Relaxed structures from a DFT study of the Si vacancy at the Si core of the basal 30° Shockley partial in SiC (P63mc)

They can include metastable forms and reference structures, such as a clean host or a free molecule. Learned potentials proposed many of the starting structures, and made any amorphous part.

The defect in the dipole's cell (C448Si447, charge +1, net moment 1 μB), relaxed in r2SCAN:
895
Lattice="19.1785 -20.1684 -0.681 18.2296 20.1684 0.7312 0 0 12.3107" pbc="T T T"
C 20.722 -0.31 0.042
Si 17.151 0.311 0.049
C 15.401 -0.33 0.099
Si 11.87 0.264 0.052
C 17.267 -17.957 0.17
Si 20.834 -17.333 0.182
C 20.886 -15.442 0.239
Si 19.114 -14.808 0.247
Si 19.109 -4.728 0.239
C 19.06 -2.832 0.174
C 24.467 -2.775 0.221
Si 15.495 -2.219 0.203
Si 20.826 -2.198 0.156
C 26.108 -0.202 0.179
C 15.552 -15.434 0.268
C 19.141 -12.913 0.283
C 24.502 -12.927 0.311
Si 15.586 -12.286 0.316
Si 20.926 -12.289 0.287
C 15.593 -10.403 0.322
C 20.933 -10.397 0.302
Si 17.37 -9.771 0.301
Si 22.715 -9.762 0.325
C 17.363 -7.878 0.288
C 22.708 -7.86 0.323
Si 15.583 -7.26 0.301
Si 20.92 -7.243 0.29
C 15.564 -5.375 0.277
C 20.901 -5.351 0.253
Si 13.783 -4.756 0.315
Si 24.485 -4.681 0.294
C 13.745 -2.863 0.281
Si 10.25 -2.319 0.339
Si 26.264 -2.074 0.279
C 13.806 -12.904 0.356
C 10.257 -10.394 0.426
C 26.288 -10.404 0.385
Si 12.037 -9.774 0.373
Si 28.071 -9.771 0.449
C 12.033 -7.894 0.357
Si 10.253 -7.286 0.418
Si 26.285 -7.215 0.395
C 10.25 -5.415 0.423
C 26.283 -5.302 0.37
C 28.067 -7.856 0.473
Si 8.479 -4.785 0.495
Si 29.888 -4.703 0.528
C 8.486 -2.907 0.534
C 31.667 -5.348 0.582
C 29.923 -2.801 0.576
Si 4.997 -2.222 0.645
Si 8.666 0.247 0.591
C 3.217 -2.845 0.657
Si 31.735 -2.188 0.661
C 5.071 -0.328 0.743
C 31.836 -0.29 0.794
Si 3.322 0.312 0.768
Si 35.414 0.321 0.813
Si 30.079 0.376 0.817
C 3.423 2.202 0.864
Si 7.05 2.786 0.934
Si 33.742 2.847 0.935
C 8.847 2.113 0.989
C 30.21 2.249 0.993
C 7.09 4.684 0.993
Si 5.303 5.337 0.959
Si 7.112 7.858 1.039
Si 28.495 2.95 1.124
Si 10.699 5.295 1.123
Si 32.02 5.378 1.053
C 10.69 7.21 1.123
C 28.487 4.815 1.162
Si 26.708 5.42 1.25
C 26.709 7.294 1.238
Si 12.472 7.851 1.206
Si 28.487 7.903 1.171
C 12.464 9.753 1.214
Si 24.925 10.399 1.23
C 24.928 12.279 1.224
Si 12.47 12.922 1.24
C 12.498 4.683 1.262
C 23.174 4.76 1.34
Si 16.077 5.35 1.335
C 16.052 7.246 1.287
C 21.382 7.268 1.318
Si 17.827 7.877 1.309
Si 23.151 7.899 1.292
C 17.817 9.766 1.293
C 23.149 9.776 1.269
Si 14.247 10.389 1.26
Si 19.595 10.4 1.294
C 14.251 12.292 1.276
C 19.601 12.293 1.298
Si 17.825 12.915 1.304
Si 23.157 12.909 1.269
C 17.849 14.806 1.33
C 23.172 14.791 1.298
Si 16.078 15.438 1.325
Si 21.408 15.431 1.331
C 14.343 2.189 1.433
C 24.963 2.264 1.351
Si 12.525 2.785 1.36
Si 17.918 2.837 1.444
Si 23.202 2.878 1.402
C 17.866 4.726 1.37
Si 21.397 5.379 1.357
C 16.125 17.335 1.38
Si 17.918 17.963 1.402
Si 25.037 0.37 1.527
C 19.708 2.216 1.452
C 17.994 19.859 1.478
C 18.067 -0.322 1.595
C 23.326 -0.296 1.597
Si 14.456 0.298 1.611
Si 19.814 0.322 1.564
C 19.928 -17.96 1.705
Si 18.167 -17.328 1.719
C 16.398 -2.846 1.741
C 21.736 -2.822 1.717
Si 18.155 -2.21 1.701
Si 23.505 -2.181 1.72
C 12.666 -0.352 1.701
C 18.215 -15.439 1.779
Si 16.449 -14.803 1.807
Si 21.793 -14.815 1.788
C 16.471 -12.912 1.845
C 21.819 -12.916 1.823
Si 18.253 -12.288 1.827
Si 23.607 -12.295 1.848
C 18.26 -10.401 1.838
Si 20.04 -9.767 1.838
C 14.695 -7.881 1.849
C 20.032 -7.87 1.83
Si 18.249 -7.252 1.821
C 18.228 -5.364 1.789
C 23.586 -5.331 1.829
Si 16.443 -4.739 1.799
Si 21.784 -4.718 1.788
Si 12.83 -2.235 1.812
Si 12.924 -12.275 1.907
C 12.927 -10.4 1.903
C 23.61 -10.397 1.869
Si 14.703 -9.771 1.864
Si 25.394 -9.763 1.914
C 25.389 -7.849 1.923
Si 12.914 -7.266 1.884
Si 23.599 -7.23 1.866
C 12.895 -5.38 1.87
Si 11.114 -4.758 1.945
Si 27.185 -4.667 1.917
C 27.2 -2.742 1.86
Si 9.364 -9.775 1.974
C 9.362 -7.901 1.962
Si 7.589 -7.276 2.022
Si 28.965 -7.229 2.028
C 7.597 -5.402 2.045
C 28.972 -5.32 2.041
C 11.069 -2.833 1.953
Si 5.838 -4.75 2.103
Si 32.577 -4.722 2.142
Si 7.665 -2.26 2.116
Si 29.019 -2.171 2.103
C 5.875 -2.857 2.159
C 32.62 -2.822 2.198
Si 2.345 -2.209 2.206
Si 34.423 -2.202 2.243
C 7.826 -0.368 2.194
C 2.415 -0.314 2.283
C 29.14 -0.272 2.313
C 34.502 -0.305 2.336
Si 0.663 0.319 2.3
Si 6.024 0.286 2.273
Si 27.483 0.493 2.313
Si 32.743 0.333 2.354
C 6.124 2.174 2.44
Si 4.343 2.819 2.422
C 32.842 2.22 2.467
Si 31.099 2.867 2.53
C 4.394 4.713 2.481
C 27.578 2.305 2.647
Si 9.781 2.725 2.62
C 9.792 4.644 2.625
C 31.125 4.75 2.597
Si 8.001 5.308 2.557
C 8.008 7.22 2.583
Si 29.371 5.414 2.685
C 29.375 7.289 2.701
Si 9.793 7.847 2.652
C 9.787 9.754 2.678
Si 11.569 10.39 2.743
Si 25.823 2.926 2.836
C 25.822 4.79 2.81
Si 13.396 5.328 2.803
C 13.376 7.23 2.761
C 24.042 7.283 2.83
Si 15.154 7.866 2.813
Si 25.816 7.904 2.782
C 15.143 9.76 2.806
C 20.485 9.772 2.833
C 25.815 9.775 2.761
Si 16.924 10.395 2.829
Si 22.26 10.404 2.812
C 11.568 12.3 2.765
C 16.929 12.292 2.838
C 22.266 12.291 2.811
Si 15.15 12.915 2.824
Si 20.494 12.915 2.837
C 15.173 14.809 2.849
C 11.608 2.134 2.901
C 15.192 4.713 2.875
C 20.525 4.738 2.91
Si 18.743 5.363 2.902
Si 24.046 5.402 2.859
C 18.72 7.256 2.856
Si 20.491 7.887 2.853
C 20.514 14.802 2.865
Si 18.747 15.436 2.878
C 18.79 17.33 2.931
C 17.041 2.206 2.992
C 22.35 2.233 2.965
Si 15.24 2.823 2.961
Si 20.57 2.851 2.978
C 15.409 -0.335 3.144
C 20.7 -0.312 3.134
C 26.02 -0.267 3.106
Si 17.154 0.31 3.108
Si 22.438 0.34 3.102
C 17.266 -17.957 3.246
Si 20.817 -2.201 3.236
Si 20.836 -17.333 3.257
C 15.552 -15.434 3.344
C 20.887 -15.442 3.316
Si 19.115 -14.808 3.324
C 20.899 -5.353 3.333
Si 19.106 -4.729 3.318
C 13.746 -2.868 3.338
C 19.054 -2.834 3.255
C 24.441 -2.797 3.295
Si 15.495 -2.223 3.268
Si 26.221 -2.146 3.325
Si 11.795 0.254 3.301
C 13.807 -12.904 3.432
C 19.141 -12.913 3.36
C 24.499 -12.924 3.389
Si 15.587 -12.286 3.392
Si 20.927 -12.289 3.364
C 15.593 -10.403 3.396
C 20.933 -10.397 3.38
Si 12.036 -9.775 3.449
Si 17.37 -9.771 3.378
Si 22.715 -9.764 3.402
C 12.033 -7.894 3.434
C 17.364 -7.879 3.364
C 22.707 -7.861 3.401
Si 15.584 -7.261 3.379
Si 20.919 -7.244 3.368
C 15.565 -5.376 3.352
C 26.279 -5.307 3.447
Si 13.784 -4.758 3.388
Si 24.474 -4.698 3.372
C 10.256 -10.393 3.504
C 26.288 -10.405 3.462
Si 28.071 -9.772 3.526
Si 10.253 -7.287 3.486
Si 26.284 -7.219 3.473
C 10.248 -5.417 3.493
C 28.067 -7.857 3.55
Si 8.476 -4.791 3.584
Si 29.887 -4.7 3.606
C 8.475 -2.918 3.645
Si 10.23 -2.317 3.6
C 31.666 -5.346 3.659
C 3.218 -2.844 3.728
C 29.92 -2.788 3.656
Si 4.998 -2.222 3.714
Si 31.735 -2.19 3.739
C 5.08 -0.327 3.787
Si 3.327 0.311 3.824
Si 8.594 0.261 3.84
C 31.811 -0.291 3.869
Si 35.413 0.322 3.887
Si 30.059 0.367 3.908
C 3.426 2.201 3.939
Si 7.036 2.801 4.019
Si 33.741 2.849 4.01
Si 5.3 5.342 4.037
C 8.812 2.137 4.085
C 30.19 2.24 4.064
C 7.082 4.694 4.072
Si 32.022 5.378 4.128
Si 7.111 7.858 4.117
C 10.22 -0.507 4.163
Si 28.463 2.904 4.184
C 28.471 4.776 4.227
Si 10.7 5.295 4.197
C 10.691 7.21 4.199
Si 28.485 7.905 4.248
C 12.504 4.687 4.333
Si 26.704 5.415 4.325
C 26.708 7.29 4.315
Si 12.473 7.851 4.283
C 12.464 9.753 4.291
C 23.149 9.777 4.347
Si 14.247 10.39 4.337
Si 24.925 10.4 4.307
C 24.929 12.281 4.3
Si 12.47 12.922 4.317
Si 23.158 12.909 4.345
C 24.993 2.264 4.421
Si 12.539 2.795 4.431
C 17.865 4.725 4.449
C 23.18 4.756 4.417
Si 16.075 5.348 4.414
Si 21.4 5.377 4.434
C 16.052 7.245 4.365
C 21.383 7.267 4.395
Si 17.826 7.877 4.387
Si 23.152 7.899 4.37
C 17.817 9.766 4.371
Si 19.595 10.4 4.372
C 14.25 12.293 4.353
C 19.601 12.293 4.376
Si 17.825 12.915 4.382
C 17.849 14.806 4.408
C 23.173 14.792 4.371
Si 16.078 15.438 4.402
Si 21.409 15.431 4.407
C 14.36 2.19 4.505
C 19.704 2.215 4.533
Si 17.914 2.836 4.524
Si 23.213 2.872 4.477
C 16.125 17.335 4.455
Si 17.918 17.963 4.479
Si 19.798 0.321 4.649
Si 25.099 0.382 4.581
C 17.993 19.859 4.556
C 18.046 -0.321 4.679
C 23.369 -0.291 4.655
Si 14.541 0.297 4.675
C 19.932 -17.96 4.782
Si 18.169 -17.328 4.795
C 16.387 -2.843 4.821
C 21.736 -2.821 4.794
Si 18.146 -2.21 4.78
Si 23.505 -2.183 4.797
C 12.851 -0.368 4.759
C 18.215 -15.439 4.856
Si 16.449 -14.802 4.884
Si 21.79 -14.811 4.867
C 16.471 -12.911 4.922
C 21.817 -12.914 4.901
Si 18.253 -12.288 4.905
Si 23.606 -12.295 4.926
C 18.26 -10.401 4.915
C 23.61 -10.397 4.948
Si 14.707 -9.777 4.942
Si 20.04 -9.767 4.917
C 14.706 -7.894 4.926
C 20.031 -7.871 4.908
Si 18.247 -7.252 4.899
Si 23.598 -7.234 4.945
C 12.929 -5.419 4.948
C 18.225 -5.363 4.868
C 23.583 -5.337 4.91
Si 16.438 -4.738 4.878
Si 21.784 -4.719 4.867
C 27.189 -2.737 4.927
Si 12.876 -2.262 4.887
Si 12.923 -12.276 4.982
C 12.927 -10.4 4.98
Si 25.394 -9.764 4.993
C 9.365 -7.893 5.04
C 25.388 -7.851 5.002
Si 12.931 -7.286 4.962
Si 11.155 -4.838 5.02
Si 27.184 -4.671 4.992
C 11.169 -3.009 5.023
Si 9.365 -9.771 5.052
Si 7.588 -7.278 5.101
Si 28.965 -7.23 5.105
C 7.589 -5.406 5.125
C 28.971 -5.32 5.118
Si 5.828 -4.756 5.181
Si 32.579 -4.724 5.218
C 5.842 -2.87 5.239
Si 7.602 -2.252 5.197
Si 29.014 -2.167 5.193
C 32.625 -2.823 5.271
Si 2.352 -2.209 5.283
Si 34.427 -2.202 5.317
C 7.614 -0.359 5.294
C 2.434 -0.314 5.358
C 29.149 -0.265 5.44
C 34.506 -0.305 5.405
Si 0.672 0.318 5.375
Si 5.928 0.302 5.364
Si 32.753 0.333 5.419
C 6.1 2.187 5.52
C 32.84 2.221 5.537
Si 4.333 2.831 5.502
Si 31.096 2.869 5.601
C 4.387 4.72 5.559
Si 8.003 5.308 5.634
Si 9.8 2.739 5.688
C 9.797 4.652 5.702
C 31.123 4.75 5.668
Si 29.367 5.409 5.748
C 8.008 7.221 5.661
Si 9.793 7.846 5.729
C 27.587 2.351 5.769
C 13.374 7.228 5.84
C 29.373 7.284 5.771
C 9.787 9.753 5.755
C 25.816 9.777 5.838
Si 11.569 10.39 5.82
C 11.568 12.3 5.843
C 10.245 -0.516 5.901
Si 25.825 2.932 5.927
C 25.822 4.794 5.89
Si 13.394 5.325 5.885
Si 24.047 5.403 5.938
C 18.722 7.256 5.934
C 24.043 7.284 5.907
Si 15.153 7.865 5.891
Si 20.492 7.887 5.931
Si 25.816 7.905 5.859
C 15.142 9.759 5.883
C 20.485 9.772 5.91
Si 16.924 10.394 5.907
Si 22.261 10.404 5.89
C 16.929 12.292 5.916
C 22.267 12.292 5.889
Si 15.151 12.915 5.901
Si 20.494 12.916 5.915
C 15.174 14.809 5.926
C 20.516 14.803 5.942
Si 27.605 0.544 6.003
C 11.639 2.153 5.961
C 22.362 2.23 6.041
Si 15.237 2.822 6.043
C 15.191 4.712 5.956
C 20.529 4.736 5.987
Si 18.745 5.362 5.979
Si 18.748 15.436 5.956
C 18.794 17.331 6.008
C 17.039 2.206 6.076
Si 20.577 2.849 6.055
C 20.718 -0.312 6.205
C 25.987 -0.28 6.164
Si 11.87 0.264 6.208
Si 17.152 0.311 6.209
Si 22.461 0.338 6.172
C 17.267 -17.957 6.321
Si 20.834 -17.333 6.337
C 19.057 -2.833 6.331
Si 20.821 -2.201 6.314
C 15.402 -0.331 6.257
C 15.551 -15.433 6.419
C 20.886 -15.442 6.394
Si 19.114 -14.808 6.402
C 19.141 -12.913 6.438
Si 20.926 -12.289 6.442
C 17.363 -7.878 6.444
Si 20.919 -7.244 6.447
C 15.565 -5.375 6.433
C 20.899 -5.353 6.411
Si 19.107 -4.729 6.396
Si 24.473 -4.702 6.449
C 13.745 -2.863 6.437
C 24.438 -2.8 6.371
Si 15.495 -2.219 6.359
Si 26.216 -2.161 6.401
C 13.805 -12.903 6.508
C 24.501 -12.927 6.467
Si 15.587 -12.286 6.471
C 15.593 -10.403 6.477
C 20.932 -10.398 6.458
C 26.288 -10.405 6.54
Si 12.037 -9.775 6.528
Si 17.37 -9.771 6.456
Si 22.714 -9.764 6.481
C 12.033 -7.894 6.512
C 22.707 -7.861 6.48
Si 15.584 -7.26 6.457
C 26.28 -5.304 6.525
Si 13.784 -4.756 6.471
Si 10.25 -2.319 6.494
C 10.257 -10.395 6.58
Si 28.071 -9.772 6.604
C 28.067 -7.857 6.627
Si 10.253 -7.286 6.573
Si 26.284 -7.219 6.551
C 10.25 -5.415 6.578
C 31.669 -5.349 6.737
Si 8.479 -4.785 6.651
Si 29.892 -4.706 6.683
C 8.486 -2.907 6.69
C 29.931 -2.8 6.729
Si 8.666 0.247 6.746
C 3.217 -2.845 6.812
Si 4.997 -2.222 6.8
Si 31.749 -2.196 6.815
C 5.071 -0.328 6.898
C 31.867 -0.297 6.945
Si 3.322 0.312 6.923
Si 35.418 0.322 6.959
Si 30.147 0.361 6.999
C 3.423 2.202 7.019
C 8.847 2.114 7.144
C 30.207 2.246 7.144
Si 7.05 2.786 7.09
Si 33.742 2.849 7.083
C 7.09 4.684 7.148
Si 5.303 5.337 7.114
Si 32.02 5.38 7.203
Si 7.112 7.858 7.195
Si 28.493 2.965 7.281
C 28.485 4.813 7.309
Si 10.698 5.295 7.278
C 10.69 7.21 7.279
Si 28.486 7.903 7.324
C 12.498 4.683 7.418
Si 26.707 5.421 7.405
C 16.053 7.246 7.442
C 26.708 7.294 7.392
Si 12.472 7.851 7.361
Si 23.153 7.898 7.448
C 12.464 9.753 7.369
C 17.817 9.766 7.449
C 23.149 9.776 7.425
Si 14.248 10.389 7.415
Si 19.595 10.4 7.45
Si 24.926 10.399 7.385
C 14.251 12.292 7.431
C 24.928 12.279 7.379
Si 12.471 12.921 7.395
Si 23.157 12.909 7.425
C 24.999 2.258 7.506
Si 12.525 2.785 7.515
C 17.868 4.726 7.526
C 23.183 4.754 7.496
Si 16.078 5.349 7.491
Si 21.402 5.375 7.513
C 21.384 7.265 7.473
Si 17.828 7.877 7.465
C 19.602 12.293 7.453
Si 17.826 12.915 7.459
C 17.849 14.806 7.485
C 23.172 14.791 7.453
Si 16.078 15.438 7.479
Si 21.408 15.431 7.487
C 16.126 17.335 7.531
C 14.343 2.189 7.588
C 19.713 2.216 7.61
Si 17.921 2.837 7.601
Si 23.219 2.871 7.559
Si 17.919 17.963 7.555
C 17.997 19.859 7.628
C 23.369 -0.298 7.742
Si 19.824 0.322 7.729
Si 25.083 0.372 7.687
C 18.074 -0.321 7.756
Si 14.455 0.298 7.768
C 19.927 -17.96 7.86
Si 18.166 -17.328 7.873
C 18.214 -15.44 7.933
Si 21.793 -14.815 7.944
C 18.229 -5.363 7.946
Si 21.784 -4.718 7.946
C 16.4 -2.845 7.898
C 21.739 -2.821 7.874
Si 18.157 -2.21 7.859
Si 23.509 -2.187 7.881
C 12.666 -0.352 7.857
Si 16.448 -14.803 7.962
C 16.47 -12.912 8
C 21.819 -12.916 7.979
Si 18.253 -12.289 7.982
Si 23.607 -12.295 8.003
C 18.26 -10.401 7.993
C 23.61 -10.396 8.026
Si 14.703 -9.77 8.02
Si 20.04 -9.767 7.995
C 14.695 -7.881 8.004
C 20.032 -7.87 7.987
Si 12.914 -7.266 8.04
Si 18.249 -7.251 7.977
Si 23.599 -7.232 8.025
C 12.895 -5.38 8.026
C 23.585 -5.334 7.99
Si 16.444 -4.739 7.956
C 27.202 -2.729 8.001
Si 12.83 -2.235 7.968
Si 12.925 -12.274 8.061
C 12.928 -10.399 8.058
Si 9.364 -9.776 8.13
Si 25.394 -9.763 8.071
C 9.362 -7.901 8.117
C 25.389 -7.848 8.081
Si 11.114 -4.759 8.101
Si 27.188 -4.668 8.071
C 11.069 -2.833 8.108
Si 7.589 -7.277 8.178
Si 28.965 -7.23 8.183
C 7.597 -5.402 8.2
C 28.974 -5.321 8.195
Si 5.837 -4.75 8.258
Si 32.58 -4.725 8.297
C 5.875 -2.857 8.314
Si 7.665 -2.26 8.271
Si 29.041 -2.18 8.268
C 7.825 -0.368 8.35
C 32.628 -2.826 8.352
Si 2.345 -2.209 8.361
Si 34.431 -2.203 8.397
C 2.414 -0.314 8.438
Si 6.024 0.286 8.428
C 29.244 -0.287 8.514
C 34.525 -0.307 8.485
Si 0.662 0.318 8.454
Si 32.78 0.335 8.502
C 6.124 2.174 8.595
C 32.851 2.222 8.615
Si 4.343 2.819 8.577
C 4.393 4.712 8.636
Si 27.631 0.543 8.674
Si 31.111 2.876 8.683
C 31.129 4.756 8.747
Si 8.001 5.307 8.712
C 8.008 7.22 8.739
C 27.617 2.355 8.84
Si 9.781 2.726 8.776
C 9.792 4.644 8.781
Si 29.375 5.419 8.836
Si 9.793 7.847 8.807
C 9.787 9.754 8.833
C 13.376 7.23 8.917
C 29.376 7.292 8.853
Si 25.817 7.903 8.939
C 25.816 9.775 8.916
Si 11.569 10.39 8.898
C 11.569 12.3 8.92
Si 25.845 2.927 9.012
C 15.193 4.713 9.03
C 25.83 4.791 8.967
Si 13.396 5.328 8.959
Si 24.052 5.399 9.017
C 18.722 7.255 9.012
C 24.044 7.281 8.985
Si 15.154 7.865 8.968
Si 20.493 7.886 9.009
C 15.143 9.759 8.961
C 20.485 9.771 8.988
Si 16.924 10.394 8.984
Si 22.261 10.403 8.968
C 16.93 12.292 8.994
C 22.266 12.29 8.966
Si 15.151 12.914 8.979
Si 20.494 12.915 8.993
C 15.175 14.808 9.004
C 20.514 14.802 9.02
Si 18.746 15.436 9.034
C 11.608 2.135 9.057
C 17.041 2.206 9.147
C 22.369 2.229 9.121
Si 15.241 2.823 9.116
Si 20.582 2.847 9.135
C 20.531 4.735 9.065
Si 18.746 5.361 9.057
C 18.79 17.331 9.086
C 15.41 -0.334 9.3
C 20.737 -0.308 9.294
C 26.087 -0.247 9.257
Si 17.156 0.311 9.264
Si 22.495 0.339 9.274
C 17.268 -17.958 9.402
Si 20.835 -17.333 9.413
C 19.062 -2.83 9.412
C 24.458 -2.785 9.448
Si 15.496 -2.222 9.424
Si 20.83 -2.197 9.397
C 15.552 -15.434 9.499
C 20.886 -15.443 9.471
Si 19.114 -14.809 9.479
C 19.141 -12.913 9.516
C 24.499 -12.924 9.544
Si 15.587 -12.286 9.548
Si 20.926 -12.289 9.519
C 20.933 -10.397 9.535
Si 17.37 -9.771 9.533
C 17.363 -7.878 9.52
Si 15.584 -7.26 9.534
Si 20.92 -7.242 9.526
C 15.565 -5.376 9.508
C 20.902 -5.35 9.491
Si 13.785 -4.758 9.543
Si 19.109 -4.727 9.475
Si 24.481 -4.69 9.528
C 13.746 -2.867 9.494
Si 26.243 -2.134 9.485
Si 11.794 0.254 9.457
C 13.806 -12.903 9.588
C 15.593 -10.403 9.552
C 26.288 -10.405 9.618
Si 12.037 -9.775 9.605
Si 22.715 -9.763 9.559
C 12.034 -7.894 9.589
C 22.708 -7.86 9.559
Si 10.253 -7.287 9.641
Si 26.286 -7.214 9.63
C 10.248 -5.417 9.648
C 26.285 -5.298 9.604
C 10.257 -10.393 9.659
Si 28.071 -9.771 9.682
C 28.067 -7.856 9.705
Si 8.476 -4.791 9.74
C 31.669 -5.349 9.815
Si 29.891 -4.706 9.763
C 8.474 -2.918 9.8
C 29.931 -2.805 9.811
Si 10.23 -2.317 9.755
C 3.217 -2.844 9.884
Si 4.998 -2.222 9.87
Si 31.747 -2.193 9.895
C 5.079 -0.327 9.942
C 31.886 -0.296 10.018
Si 3.326 0.311 9.98
Si 8.594 0.261 9.996
Si 35.419 0.321 10.046
Si 30.156 0.375 10.073
C 3.425 2.201 10.094
C 8.812 2.137 10.24
C 30.224 2.252 10.217
Si 7.035 2.801 10.175
Si 33.744 2.848 10.167
C 7.082 4.694 10.227
Si 5.3 5.342 10.193
C 10.219 -0.507 10.318
Si 32.022 5.38 10.284
Si 7.111 7.858 10.272
Si 28.499 2.921 10.366
C 28.488 4.8 10.387
Si 10.7 5.295 10.352
C 10.691 7.211 10.355
Si 12.473 7.851 10.439
Si 28.486 7.905 10.404
C 12.464 9.753 10.447
C 12.504 4.687 10.488
Si 26.712 5.413 10.487
C 16.052 7.245 10.52
C 26.71 7.29 10.471
Si 17.827 7.876 10.542
Si 23.153 7.898 10.525
C 17.817 9.766 10.526
C 23.15 9.776 10.502
Si 14.248 10.389 10.493
Si 19.595 10.4 10.527
Si 24.926 10.4 10.462
C 14.251 12.292 10.509
C 19.601 12.293 10.531
C 24.929 12.281 10.455
Si 12.471 12.921 10.473
Si 17.826 12.915 10.537
Si 23.158 12.909 10.5
C 23.173 14.792 10.526
C 25.014 2.266 10.582
Si 12.538 2.795 10.587
Si 23.231 2.865 10.637
C 17.865 4.725 10.603
C 23.185 4.752 10.573
Si 16.076 5.348 10.568
Si 21.405 5.374 10.591
C 21.385 7.265 10.551
C 17.849 14.806 10.564
Si 16.078 15.438 10.559
Si 21.408 15.431 10.562
C 16.126 17.335 10.613
Si 17.919 17.963 10.635
C 14.359 2.191 10.66
C 19.707 2.215 10.685
Si 17.916 2.835 10.677
C 17.997 19.858 10.713
C 18.052 -0.319 10.831
C 23.457 -0.276 10.836
Si 14.54 0.297 10.829
Si 19.809 0.321 10.802
Si 25.251 0.4 10.841
C 19.931 -17.961 10.938
Si 18.149 -2.208 10.935
C 12.85 -0.367 10.913
Si 18.168 -17.329 10.953
C 18.215 -15.44 11.012
Si 16.448 -14.804 11.041
Si 21.789 -14.811 11.022
C 18.226 -5.362 11.023
Si 16.439 -4.737 11.033
Si 21.792 -4.711 11.023
C 16.389 -2.842 10.976
C 21.756 -2.811 10.951
Si 12.876 -2.262 11.042
Si 23.535 -2.167 10.964
C 16.47 -12.912 11.078
C 21.817 -12.914 11.056
Si 12.924 -12.274 11.139
Si 18.253 -12.288 11.06
Si 23.606 -12.295 11.082
C 12.928 -10.399 11.136
C 18.26 -10.401 11.071
C 23.61 -10.396 11.103
Si 14.708 -9.776 11.097
Si 20.039 -9.767 11.072
Si 25.394 -9.762 11.148
C 14.706 -7.894 11.081
C 20.031 -7.87 11.064
Si 12.931 -7.286 11.117
Si 18.247 -7.251 11.054
Si 23.601 -7.228 11.101
C 12.929 -5.419 11.103
C 23.59 -5.328 11.067
C 27.193 -2.711 11.09
Si 9.366 -9.772 11.208
C 9.365 -7.893 11.196
C 25.39 -7.848 11.157
Si 11.155 -4.838 11.175
Si 27.186 -4.653 11.154
C 11.169 -3.009 11.178
Si 7.588 -7.278 11.257
Si 28.964 -7.228 11.261
C 7.589 -5.406 11.28
C 28.97 -5.318 11.273
Si 5.828 -4.756 11.336
Si 29.019 -2.148 11.338
Si 32.578 -4.724 11.376
C 5.842 -2.87 11.394
C 32.624 -2.824 11.433
Si 7.602 -2.252 11.353
Si 2.352 -2.209 11.439
C 7.614 -0.359 11.449
Si 34.426 -2.202 11.477
C 2.433 -0.314 11.515
Si 0.671 0.317 11.533
Si 5.927 0.302 11.519
C 29.338 -0.31 11.554
C 34.514 -0.306 11.57
Si 32.763 0.332 11.592
C 6.099 2.187 11.675
C 32.848 2.22 11.699
Si 4.332 2.831 11.657
C 4.387 4.72 11.714
Si 9.8 2.739 11.843
Si 31.106 2.872 11.765
C 31.127 4.753 11.828
Si 8.003 5.309 11.789
C 8.008 7.221 11.816
C 27.614 2.484 11.919
C 9.797 4.652 11.857
Si 29.372 5.415 11.912
C 29.376 7.29 11.931
Si 9.793 7.846 11.885
C 9.787 9.754 11.911
Si 13.394 5.325 12.039
C 13.374 7.228 11.995
Si 15.153 7.865 12.046
Si 25.817 7.904 12.015
C 15.143 9.759 12.039
C 25.816 9.777 11.994
Si 11.569 10.391 11.976
Si 22.261 10.404 12.045
C 11.568 12.301 11.998
C 22.267 12.292 12.044
C 10.245 -0.516 12.057
C 11.639 2.153 12.116
Si 25.839 2.91 12.093
C 15.191 4.712 12.111
C 20.528 4.737 12.141
C 25.824 4.793 12.05
Si 18.745 5.362 12.133
Si 24.048 5.401 12.095
C 18.721 7.256 12.089
C 24.043 7.283 12.063
Si 20.492 7.887 12.086
C 20.485 9.772 12.065
Si 16.924 10.394 12.062
C 16.929 12.292 12.071
Si 15.151 12.915 12.057
Si 20.494 12.916 12.07
C 15.174 14.809 12.082
C 20.516 14.803 12.098
Si 18.748 15.436 12.112
C 17.038 2.206 12.229
C 22.358 2.231 12.192
Si 15.237 2.822 12.197
Si 20.576 2.849 12.207
C 18.794 17.331 12.165
Si 22.473 0.338 12.324
